Relaxed structures: amorphous SiO2/HfO2 with an oxide layer of 75% In and 25% Nb

Each slab has the added oxide between SiO2 below and HfO2 above. Learned potentials melted, quenched and relaxed it. DFT then relaxed only its middle, for up to 12 steps.

A slab (Hf24In6Nb2O110Si24), relaxed in r2SCAN:
166
Lattice="10.5 0 0 0 10.5 0 0 0 29" pbc="T T F"
O 0.204 5.249 5.19
O 2.096 7.242 5.323
O 9.776 2.42 5.444
O 10 7.893 5.545
O 7.37 8.236 5.528
O 7.091 1.838 5.59
O 4.869 7.239 5.659
O 8.949 10.359 5.654
Si 0.604 6.722 5.81
Si 10.411 3.842 6.027
Si 8.625 1.405 6.076
Si 8.78 8.806 6.127
O 4.255 3.054 6.195
Si 3.409 7.758 6.168
O 3.461 9.398 6.192
Si 6.324 7.329 6.381
Si 5.748 2.313 6.478
O 1.421 3.504 6.61
O 7.015 5.874 6.57
O 9.135 4.276 6.939
O 5.224 0.851 6.999
Si 2.862 2.906 7.116
Si 3.783 0.12 7.223
O 2.651 1.291 7.186
O 6.499 3.457 7.35
Si 7.624 4.631 7.394
O 0.657 6.54 7.428
O 3.221 7.095 7.646
O 8.755 1.414 7.72
O 6.136 8.044 7.844
O 8.639 8.682 7.775
Si 1.826 6.92 8.469
O 3.176 3.6 8.575
Si 7.291 8.768 8.734
O 3.758 9.966 8.684
O 7.843 4.937 8.957
O 7.026 10.352 8.982
Si 8.145 1.026 9.154
O 1.612 8.384 9.183
O 2.045 5.767 9.589
O 7.454 2.365 9.748
Si 2.875 9.24 9.825
Si 2.758 4.351 9.94
Si 7.925 3.862 10.134
O 9.337 0.563 10.16
O 7.308 8.017 10.196
O 9.488 3.889 10.478
O 1.642 3.463 10.729
O 3.766 8.193 10.656
O 2.428 0.005 10.776
O 4.134 4.59 10.822
O 6.892 4.339 11.277
Si 0.188 3.517 11.472
O 4.954 0.438 11.653
Si 9.357 0.746 11.785
Si 5.45 4.873 11.755
Si 6.951 7.628 11.752
O 5.599 6.538 11.896
Si 3.349 0.428 12.072
O 7.73 0.858 12.132
O 10.21 2.109 12.142
Si 6.306 0.142 12.517
O 0.281 4.742 12.518
O 8.144 6.893 12.495
In 3.532 7.533 12.526
O 6.448 9.007 12.519
O 9.965 10.043 12.619
O 2.918 1.806 12.736
O 1.302 7.362 12.784
O 3.017 9.692 13.119
O 5.26 4.044 13.159
O 2.697 5.367 13.298
Si 1.135 5.837 13.359
In 1.017 9.278 13.581
O 5.996 0.932 13.935
In 3.205 3.438 13.855
In 6.788 3.047 14.323
O 8.601 4 14.411
In 8.416 6.255 14.43
O 3.951 7.601 14.501
O 0.319 5.86 14.771
O 6.394 6.267 15.013
O 8.98 8.222 15.103
O 1.514 3.248 15.202
O 4.616 2.958 15.501
O 1.181 9.107 15.643
Nb 5.174 7.348 15.82
Hf 5.426 0.604 15.906
Hf 10.146 4.16 15.869
O 5.742 9.185 15.868
O 7.097 1.976 16.11
O 3.436 0.467 16.255
O 3.98 5.515 16.264
O 8.716 5.531 16.516
Nb 9.937 8.575 16.597
Si 4.46 4.043 16.696
In 1.877 2.153 16.932
Hf 2.539 9.421 17.239
O 9.684 10.201 17.247
O 3.668 7.674 17.343
O 10.297 2.721 17.351
O 0.7 5.015 17.522
O 3.171 3.722 17.698
O 5.712 3.991 17.742
O 6.166 7.143 17.692
Hf 2.452 5.991 17.832
O 1.124 7.746 17.783
O 5.71 0.853 17.879
O 1.556 0.48 18.049
O 8.952 7.729 18.105
Hf 7.324 2.221 18.158
Hf 7.739 5.921 18.284
O 8.324 3.913 18.587
O 8.509 1.072 19.124
O 3.586 9.397 19.079
Hf 10.281 4.133 19.225
Hf 10.392 0.641 19.274
O 3.777 5.806 19.297
Hf 5.047 7.599 19.317
Hf 10.417 7.433 19.496
Hf 4.716 0.458 19.554
Hf 4.588 3.814 19.572
O 3.614 2.141 19.685
O 9.153 5.86 19.729
O 1.18 5.83 19.816
O 0.694 2.423 19.886
O 6.172 2.451 19.894
O 6.311 5.949 19.903
O 0.549 9.332 19.926
O 6.04 9.288 19.932
O 5.019 0.59 21.555
O 10.27 0.591 21.554
O 5.019 4.09 21.556
O 10.269 4.089 21.551
O 5.019 7.589 21.552
O 10.268 7.596 21.553
O 2.298 0.594 21.748
O 2.297 4.093 21.75
O 7.545 4.087 21.75
O 2.296 7.595 21.745
O 7.548 0.588 21.753
O 7.547 7.591 21.751
Hf 1.183 2.343 22.036
Hf 6.432 2.337 22.04
Hf 1.183 5.845 22.033
Hf 6.433 5.839 22.038
Hf 1.18 9.345 22.034
Hf 6.432 9.34 22.039
Hf 3.766 0.591 23.14
Hf 9.02 0.589 23.141
Hf 3.769 4.092 23.141
Hf 9.02 4.088 23.137
Hf 3.766 7.593 23.136
Hf 9.019 7.592 23.139
O 5.063 2.34 23.513
O 10.314 2.343 23.509
O 5.065 5.844 23.512
O 10.315 5.844 23.506
O 5.057 9.34 23.507
O 10.311 9.345 23.509
O 2.621 2.344 23.565
O 7.873 2.34 23.567
O 2.623 5.845 23.56
O 7.875 5.839 23.562
O 2.616 9.344 23.564
O 7.868 9.34 23.572

A slab (Hf24In6Nb2O110Si24), relaxed in r2SCAN:
166
Lattice="10.5 0 0 0 10.5 0 0 0 29" pbc="T T F"
O 7.592 0.254 5.264
O 5.003 0.852 5.254
O 8.409 8.034 5.269
O 2.281 0.068 5.54
O 10.147 10.115 5.49
O 7.334 5.437 5.641
O 4.732 4.597 5.704
O 6.743 2.852 5.809
Si 8.635 9.6 5.791
Si 6.46 1.243 5.924
O 3.147 2.494 6.007
O 2.041 4.934 5.977
Si 3.574 0.929 6.052
O 9.927 5.965 6.074
Si 8.407 6.592 6.099
Si 6.264 4.363 6.259
Si 3.355 4.049 6.392
Si 0.918 10.482 6.438
Si 0.693 5.272 6.845
O 0.814 1.424 7.161
O 8.428 9.501 7.401
O 3.861 0.274 7.528
O 6.341 0.931 7.517
O 0.218 3.897 7.51
O 7.872 6.981 7.592
O 0.94 9.397 7.642
O 5.873 8.886 7.707
O 6.105 4.55 7.891
O 3.555 4.084 8.018
O 1.153 6.205 8.073
Si 7.405 8.448 8.096
Si 5.293 10.36 8.169
Si 0.314 2.493 8.251
O 9.287 2.164 8.644
Si 4.897 4.13 8.931
O 2.656 8.068 9.169
Si 1.412 9.156 9.164
Si 1.513 6.897 9.464
O 1.227 2.479 9.598
O 5.171 2.725 9.669
O 7.453 8.455 9.735
O 5.127 0.1 9.756
O 0.367 8.044 9.803
O 1.623 10.464 10.046
O 7.387 1.164 10.057
Si 8.723 2.046 10.139
O 4.819 5.244 10.082
Si 5.829 1.434 10.352
Si 1.036 1.306 10.724
O 1.839 5.932 10.707
O 8.405 3.465 10.798
O 9.886 1.169 10.938
Si 7.058 8.255 11.293
O 5.855 7.159 11.456
Si 5.167 5.719 11.58
O 5.763 1.592 11.982
O 6.669 9.665 12.004
O 1.523 1.556 12.216
Si 2.311 6.295 12.229
O 8.29 7.733 12.199
O 2.752 7.855 12.327
O 6.053 4.67 12.476
O 3.779 5.53 12.465
In 7.882 3.605 12.727
Si 6.752 0.545 12.809
O 8.181 1.278 13.001
O 1.237 5.9 13.339
In 10.308 1.439 13.358
O 9.849 3.493 13.427
O 3.808 9.953 13.509
Si 8.246 7.641 13.836
Si 2.939 8.596 13.768
In 4.936 3.942 14.154
O 8.756 6.14 14.153
O 1.479 9.115 14.177
O 6.01 0.453 14.279
O 3.809 2.142 14.255
Si 4.363 0.605 14.481
O 6.809 7.959 14.513
O 9.136 8.91 14.503
O 6.945 3.336 14.603
Hf 10.356 5.015 14.574
O 3.51 7.603 14.91
O 0.633 0.945 15.227
O 1.588 4.261 15.384
Hf 0.271 9.327 15.633
O 8.166 0.868 15.883
In 2.162 2.337 15.928
O 4.291 4.536 15.943
In 2.471 6.11 15.863
In 7.292 9.424 15.855
O 4.017 0.35 16.017
O 0.408 7.17 15.952
O 9.362 3.892 16.083
Nb 7.85 2.623 16.182
O 6.219 2.656 17.207
O 8.637 8.819 17.458
O 5.983 9.284 17.501
O 0.783 9.197 17.585
O 3.497 2.304 17.714
O 0.9 2.733 17.672
O 3.405 6.091 17.758
Hf 4.819 4.205 17.913
O 0.809 5.577 17.859
O 5.957 5.922 17.859
Hf 4.595 0.444 17.98
O 8.728 2.55 17.977
O 8.836 5.71 17.963
Hf 10.155 7.399 18.005
O 3.5 9.247 18.08
Nb 10.108 4.051 18.294
Hf 4.826 7.624 18.275
O 6.252 0.638 19.152
Hf 7.63 9.349 19.246
Hf 2.102 2.293 19.362
O 6.314 3.999 19.423
Hf 2.182 5.808 19.419
Hf 7.398 5.839 19.365
Hf 1.933 9.437 19.352
O 1.036 0.659 19.521
Hf 7.429 2.238 19.453
O 1.037 7.547 19.513
O 3.567 4.153 19.638
O 6.34 7.707 19.593
O 3.567 0.664 19.764
O 0.937 4.035 19.784
O 8.859 7.631 19.767
O 8.657 0.517 19.863
O 8.854 4.092 19.871
O 3.63 7.402 19.883
O 2.424 2.324 21.47
O 7.672 2.328 21.481
O 2.421 5.828 21.474
O 7.668 5.83 21.487
O 2.419 9.319 21.47
O 7.667 9.323 21.483
O 4.952 2.324 21.671
O 10.2 2.326 21.675
O 4.951 5.824 21.668
O 10.197 5.825 21.675
O 4.948 9.321 21.676
O 10.195 9.321 21.679
Hf 3.839 0.572 21.953
Hf 9.087 0.573 21.965
Hf 3.837 4.073 21.953
Hf 9.085 4.074 21.968
Hf 3.834 7.572 21.956
Hf 9.081 7.574 21.969
Hf 1.177 2.322 23.058
Hf 6.422 2.322 23.065
Hf 1.172 5.822 23.061
Hf 6.416 5.823 23.068
Hf 1.175 9.319 23.06
Hf 6.42 9.321 23.068
O 2.47 0.57 23.424
O 7.717 0.575 23.436
O 2.47 4.069 23.427
O 7.717 4.07 23.442
O 2.47 7.575 23.434
O 7.717 7.577 23.448
O 0.03 0.573 23.487
O 5.275 0.574 23.487
O 0.029 4.076 23.489
O 5.274 4.075 23.485
O 0.028 7.57 23.492
O 5.273 7.569 23.487

A slab (Hf24In6Nb2O110Si24), relaxed in r2SCAN:
166
Lattice="10.5 0 0 0 10.5 0 0 0 29" pbc="T T F"
O 1.678 7.81 5.03
O 2.26 10.498 5.262
O 1.025 2.388 5.472
O 1.518 5.007 5.527
O 9.948 6.637 5.495
O 4.038 8.484 5.682
O 7.526 5.428 5.801
Si 1.042 6.544 5.811
Si 2.509 8.99 5.787
Si 2.102 1.363 6.137
O 3.497 2.172 6.127
O 5.747 3.474 6.202
Si 0.705 3.779 6.247
O 9.637 4.157 6.22
O 5.216 6.1 6.162
O 5.687 0.768 6.287
Si 9.001 5.64 6.349
Si 6.244 4.941 6.648
Si 4.978 2.168 6.742
Si 4.938 7.596 6.69
O 6.199 8.6 6.962
O 2.074 9.091 7.34
O 1.365 6.654 7.41
Si 6.011 10.142 7.429
O 1.629 1.094 7.686
O 0.963 3.523 7.849
O 8.922 6.267 7.841
O 7.383 0.137 8.096
O 9.574 1.588 8.146
O 4.189 7.248 8.058
O 6.573 4.87 8.255
Si 1.471 7.997 8.335
O 4.911 2.234 8.385
Si 0.591 2.062 8.489
O 4.709 10.22 8.454
O 10.448 8.305 8.762
Si 8.236 1.189 8.964
O 7.307 2.467 9.207
Si 9.572 6.977 9.167
Si 4.738 0.997 9.468
Si 7.057 4.032 9.576
Si 3.829 7.273 9.617
O 2.342 7.878 9.683
O 0.148 6.092 9.971
O 0.67 2.367 10.07
O 8.39 7.569 10.134
O 3.846 5.774 10.215
O 8.376 4.563 10.263
O 8.765 0.591 10.367
In 10.356 4.196 10.45
O 4.802 8.235 10.439
O 3.576 1.515 10.46
O 5.699 0.272 10.62
O 5.836 4.079 10.653
Si 4.619 4.885 11.319
Si 5.452 9.347 11.376
Si 8.248 8.053 11.651
Si 8.848 0.339 11.94
Si 3.489 2.142 11.946
O 3.614 3.744 11.915
O 6.804 8.704 11.914
O 9.242 9.264 12.13
O 2.022 1.713 12.45
O 5.081 5.856 12.514
O 7.446 0.858 12.572
O 0.218 3.97 12.585
O 8.366 6.804 12.671
O 4.516 9.461 12.724
O 9.931 1.178 12.843
O 4.454 1.515 13.129
Nb 0.66 2.48 13.431
Si 4.246 0.072 13.882
Si 8.13 6.538 14.233
In 4.791 6.512 14.322
In 7.259 0.813 14.505
O 8.06 4.966 14.627
O 2.826 10.366 14.589
O 2.121 3.156 14.707
O 6.706 7.212 14.78
O 9.463 7.075 15.048
O 5.424 10.451 15.064
O 10.139 2.809 15.252
O 7.935 9.508 15.273
O 4.202 4.954 15.544
In 9.712 4.847 15.762
O 4.352 7.941 15.789
O 10.447 0.258 15.864
O 8.072 1.546 16.223
Nb 2.829 3.965 16.183
Hf 6.317 8.686 16.249
Hf 9.6 8.846 16.244
In 2.613 9.143 16.167
Si 9.731 1.632 16.301
O 1.168 5.102 16.39
O 0.969 8.024 16.633
O 8.039 7.771 17.057
O 3.392 2.45 17.167
O 9.721 2.195 17.846
O 9.461 5.073 17.912
O 3.227 10.133 17.916
O 6.218 10.294 17.941
O 9.157 9.988 17.993
O 6.244 2.36 18.136
O 2.938 5.02 18.095
Hf 1.03 6.292 18.11
O 5.847 7.745 18.084
Hf 4.549 1.261 18.317
O 6.218 5.247 18.305
Hf 7.901 1.19 18.393
Hf 7.93 6.44 18.576
Hf 4.417 6.424 18.735
O 2.559 7.492 18.669
O 10.023 7.431 18.844
Hf 9.81 3.71 19.636
Hf 6.238 3.782 19.701
Hf 6.143 9.079 19.711
Hf 9.569 9.129 19.736
Hf 2.831 9.208 19.702
O 4.405 2.64 19.77
O 8.055 2.652 19.825
In 2.612 3.7 19.78
O 0.891 2.626 19.871
O 7.786 7.92 19.946
O 0.871 5.286 19.958
O 4.489 0.009 20.106
O 4.489 7.928 20.142
O 0.956 9.886 20.073
O 7.863 10.484 20.147
O 7.997 5.154 20.207
O 4.55 5.181 20.251
O 2.702 4.038 21.844
O 6.204 4.038 21.845
O 9.704 4.04 21.847
O 2.704 9.289 21.832
O 6.201 9.291 21.833
O 9.704 9.294 21.831
O 2.703 1.315 22.027
O 6.203 1.315 22.031
O 9.703 1.319 22.029
O 2.704 6.562 22.038
O 6.205 6.563 22.037
O 9.704 6.565 22.027
Hf 0.952 0.2 22.314
Hf 4.452 0.199 22.313
Hf 7.953 0.202 22.314
Hf 0.953 5.448 22.328
Hf 4.453 5.448 22.329
Hf 7.954 5.448 22.329
Hf 2.703 2.781 23.423
Hf 6.203 2.781 23.425
Hf 9.704 2.781 23.427
Hf 2.704 8.037 23.42
Hf 6.205 8.037 23.419
Hf 9.704 8.036 23.414
O 0.953 1.631 23.845
O 4.452 1.632 23.843
O 7.953 1.632 23.847
O 0.955 4.074 23.799
O 4.452 4.074 23.798
O 7.952 4.074 23.801
O 0.949 6.887 23.849
O 7.957 6.888 23.849
O 0.952 9.327 23.785
O 4.451 9.328 23.786
O 7.95 9.327 23.782
O 4.454 6.887 23.852

A slab (Hf24In6Nb2O110Si24), relaxed in r2SCAN:
166
Lattice="10.5 0 0 0 10.5 0 0 0 29" pbc="T T F"
O 5.72 2.302 5.133
O 0.426 2.668 5.068
O 3.056 2.138 5.19
O 8.345 2.953 5.22
O 6.562 4.777 5.698
Si 6.883 3.196 5.828
Si 9.728 3.36 5.928
Si 4.426 1.811 5.981
Si 1.737 2.535 6.024
O 4.343 6.039 6.023
O 10.031 4.957 6.053
O 3.531 8.483 6.101
O 1.696 6.511 6.202
O 4.562 0.267 6.357
Si 3.181 6.99 6.603
Si 5.746 5.693 6.747
O 1.871 3.975 6.792
Si 0.891 5.282 6.893
O 1.403 1.349 7.1
O 6.633 6.939 7.235
Si 4.098 9.515 7.224
O 4.299 2.592 7.404
O 6.863 2.815 7.423
O 9.836 2.84 7.483
O 9.449 0.381 7.957
Si 0.095 1.511 8.055
O 5.412 4.876 8.109
O 5.341 8.984 8.113
Si 5.512 3.273 8.223
O 3.284 7.019 8.237
O 7.892 8.933 8.285
O 0.522 5.616 8.432
Si 6.588 8.017 8.439
O 2.936 9.624 8.375
Si 8.598 10.142 9.061
O 1.051 8.234 9.211
Si 2.654 8.256 9.156
O 0.45 1.635 9.617
O 5.57 2.496 9.685
O 7.71 0.841 9.769
O 6.438 7.164 9.764
Si 0.388 5.568 10.07
O 9.454 9.476 10.231
Si 0.065 8.359 10.487
Si 6.556 1.6 10.635
O 10.008 6.854 10.618
O 10.139 4.307 10.658
O 1.916 5.741 10.705
O 3.242 8.47 10.655
In 9.707 2.405 10.993
Si 5.96 6.773 11.238
O 4.489 6.114 11.312
O 7.399 2.812 11.428
O 5.946 0.433 11.622
O 6.955 5.58 11.726
O 0.899 8.9 11.77
Si 2.991 5.939 11.906
O 6.08 8.212 11.994
Si 2.486 8.709 12.099
Si 7.074 4.142 12.446
O 8.213 9.923 12.45
Si 6.635 9.662 12.482
O 2.653 7.25 12.818
O 9.898 1.877 12.945
O 2.951 4.673 12.922
O 3.07 9.91 12.979
O 5.666 3.88 13.216
O 8.337 4.132 13.41
In 9.184 0.16 14.032
O 6.433 9.427 14.112
O 6.294 1.61 14.311
In 2.24 0.579 14.406
O 3.701 2.438 14.384
Si 5.289 2.853 14.426
O 0.576 4.67 14.378
Hf 9.704 3.222 14.501
Nb 2.278 3.985 14.558
O 9.638 6.934 14.625
O 0.468 9.776 14.566
O 1.217 2.32 14.881
O 7.229 6.822 15.518
O 8.929 1.634 15.568
O 4.59 7.926 15.568
Si 8.711 6.167 15.699
Hf 0.081 8.232 15.744
Nb 6.386 8.55 15.751
O 5.626 3.497 15.938
O 1.938 7.461 15.939
O 8.733 4.553 15.998
O 2.808 4.784 16.105
In 6.978 1.608 16.234
Si 3.197 8.388 16.233
O 8.768 9.381 16.205
O 2.648 9.942 16.172
O 5.72 10.271 16.437
O 9.445 6.599 17.145
O 6.711 8.359 17.748
O 0.363 0.805 17.878
O 7.369 3.087 17.885
Hf 5.519 4.268 17.899
O 3.558 8.46 17.877
O 0.38 8.749 17.871
O 3.797 3.142 18.002
O 0.239 3.731 18.041
O 7.348 0.51 18.128
In 2.22 4.574 18.087
Hf 9.212 10.117 18.105
Hf 8.899 4.687 18.179
O 3.822 0.48 18.278
Hf 2.005 10.139 18.324
O 7.007 5.56 18.409
Hf 5.546 9.958 18.454
O 4.311 5.764 18.595
O 1.781 6.318 19.152
Hf 0.307 2.247 19.489
Hf 3.594 7.302 19.535
In 7.348 7.288 19.461
Hf 0.172 7.442 19.494
Hf 3.812 2.019 19.618
Hf 7.369 2.005 19.626
O 9.165 0.995 19.728
O 9.254 6.107 19.668
O 1.956 1.008 19.814
O 8.986 8.802 19.762
O 5.628 0.886 19.932
O 5.584 3.447 19.889
O 2.057 3.504 20.015
O 8.952 3.491 19.967
O 5.382 8.478 19.955
O 1.987 8.769 19.967
O 0.255 2.345 21.643
O 3.757 2.345 21.64
O 7.265 2.343 21.644
O 0.254 7.596 21.633
O 3.756 7.597 21.634
O 7.26 7.592 21.635
O 0.253 4.87 21.835
O 3.754 4.869 21.837
O 7.257 4.869 21.836
O 0.254 10.123 21.827
O 3.759 10.123 21.829
O 7.258 10.12 21.825
Hf 2.002 3.755 22.126
Hf 5.505 3.757 22.127
Hf 9.005 3.752 22.13
Hf 2.005 9.009 22.113
Hf 5.507 9.006 22.117
Hf 9.006 9.002 22.113
Hf 0.255 1.088 23.223
Hf 3.758 1.092 23.222
Hf 7.258 1.085 23.223
Hf 0.254 6.344 23.219
Hf 3.753 6.345 23.22
Hf 7.256 6.342 23.222
O 2.007 2.382 23.597
O 5.505 2.383 23.597
O 9.006 2.38 23.605
O 2.002 5.195 23.65
O 5.505 5.197 23.649
O 2.002 7.636 23.586
O 5.502 7.637 23.592
O 9.005 7.635 23.591
O 2.006 10.441 23.642
O 5.51 10.441 23.645
O 9.004 10.436 23.643
O 9.003 5.193 23.653

A slab (Hf24In6Nb2O110Si24), relaxed in r2SCAN:
166
Lattice="10.5 0 0 0 10.5 0 0 0 29" pbc="T T F"
O 8.34 2.939 5.017
O 9.342 5.638 5.256
O 2.795 9.296 5.447
O 4.373 0.968 5.605
O 0.444 3.66 5.615
O 0.24 7.899 5.58
Si 9.357 4.074 5.703
O 2.63 5.498 5.721
O 7.881 7.636 5.977
O 5.598 9.187 6.027
O 5.832 3.13 6.145
Si 9.432 7.019 6.124
O 2.979 3.093 6.221
Si 4.148 9.952 6.152
Si 1.805 4.212 6.346
O 5.072 6.774 6.314
Si 1.552 8.604 6.32
Si 7.42 2.819 6.425
Si 4.413 2.364 6.453
Si 6.339 7.835 6.591
Si 3.541 6.37 6.769
O 8.438 3.956 7.101
O 2.469 7.542 7.184
O 0.802 9.751 7.183
O 7.462 1.465 7.358
O 9.897 6.681 7.664
O 3.784 10.035 7.745
O 1.189 4.68 7.803
O 4.423 2.023 8.041
O 3.766 5.393 8.044
O 6.7 7.83 8.169
Si 0.62 0.262 8.422
O 9.77 1.144 8.409
O 1.883 1.278 8.423
Si 3.447 0.871 8.606
Si 0.252 5.694 8.664
Si 8.202 1.289 8.813
O 5.887 5.835 9.384
O 7.719 2.624 9.546
Si 4.296 5.772 9.551
O 1.075 6.712 9.556
Si 6.79 7.132 9.605
O 9.86 4.831 9.745
O 0.746 9.905 9.799
O 7.921 0.061 9.866
O 3.88 0.799 10.166
O 8.221 6.7 10.16
O 3.481 7.059 10.184
O 4.208 4.716 10.733
O 6.122 8.053 10.725
Si 8.85 5.394 10.91
Si 1.988 6.877 10.851
Si 7.237 2.813 11.071
O 5.648 2.51 11.232
O 2.781 2.863 11.236
Si 4.126 1.939 11.298
O 7.692 4.318 11.406
Si 0.72 9.609 11.384
Si 8.223 0.114 11.493
O 1.308 8.107 11.654
O 2.026 5.548 11.815
O 8.083 1.688 11.929
Si 3.116 4.339 11.867
O 4.304 9.388 11.872
O 9.685 9.97 11.854
Si 5.806 8.807 12.083
O 1.817 10.472 12.229
O 9.496 5.849 12.296
O 7.029 9.864 12.297
O 4.022 1.277 12.818
Si 3.327 10.3 12.78
O 3.787 4.006 13.281
O 5.686 7.957 13.459
O 0.172 3.514 13.869
Hf 9.773 5.17 14.164
O 3.503 9.691 14.263
O 3.631 6.292 14.697
O 0.519 6.328 14.941
Nb 4.339 7.918 14.853
Hf 3.867 3.06 15.029
O 1.529 0.863 15.104
In 0.453 2.594 15.639
O 2.331 3.872 15.806
O 8.861 4.358 15.873
O 5.307 3.951 15.985
O 3.992 1.2 16.084
In 2.127 6.04 16.136
O 2.575 8.435 16.078
O 9.077 8.605 16.095
Nb 2.557 10.34 16.203
O 9.46 1.201 16.378
O 5.306 7.981 16.357
In 7.289 3.261 16.505
Hf 8.083 10.188 16.561
O 6.625 1.312 16.671
O 1.343 0.06 17.695
O 0.809 6.054 17.749
In 10.181 7.932 17.7
O 0.75 2.968 17.856
O 3.473 6.449 17.879
O 6.588 9.513 17.896
Hf 4.983 1.296 18.068
O 3.604 2.804 18.149
In 4.62 4.709 18.148
O 3.852 9.994 18.076
O 8.85 6.355 18.234
O 8.776 2.906 18.276
O 9.058 10.029 18.313
Hf 10.165 1.262 18.448
O 6.16 3.329 18.45
Hf 4.988 8.08 18.449
Hf 9.995 4.645 18.497
O 5.989 6.244 18.591
O 1.094 8.345 19.217
O 6.317 1.04 19.638
In 2.127 6.449 19.629
Hf 2.335 9.985 19.607
Hf 2.258 2.925 19.674
Hf 7.583 6.597 19.746
Hf 7.538 9.83 19.729
Hf 7.483 2.728 19.806
O 1.052 1.205 19.911
O 0.868 4.561 19.92
O 6.262 8.258 20.026
O 3.587 1.187 20.126
O 3.539 4.634 20.114
O 8.498 4.664 20.133
O 3.577 8.257 20.067
O 8.838 1.191 20.177
O 8.795 8.197 20.195
O 2.374 2.936 21.826
O 7.625 2.936 21.816
O 2.375 6.435 21.827
O 7.626 6.435 21.816
O 2.374 9.937 21.827
O 7.624 9.937 21.817
O 4.899 2.931 22.022
O 10.152 2.933 22.017
O 4.9 6.43 22.02
O 10.153 6.433 22.015
O 4.899 9.931 22.022
O 10.151 9.931 22.018
Hf 3.786 1.182 22.314
Hf 9.039 1.182 22.302
Hf 3.786 4.681 22.313
Hf 9.038 4.682 22.301
Hf 3.788 8.181 22.312
Hf 9.039 8.181 22.301
Hf 1.121 2.931 23.409
Hf 6.376 2.93 23.403
Hf 1.121 6.431 23.409
Hf 6.375 6.43 23.402
Hf 1.122 9.93 23.409
Hf 6.376 9.93 23.404
O 2.416 1.185 23.786
O 5.229 1.181 23.834
O 7.669 1.184 23.774
O 10.475 1.181 23.829
O 2.416 4.682 23.785
O 5.228 4.681 23.834
O 7.668 4.683 23.772
O 10.474 4.683 23.831
O 2.416 8.184 23.783
O 5.228 8.18 23.834
O 7.668 8.183 23.771
O 10.474 8.18 23.831
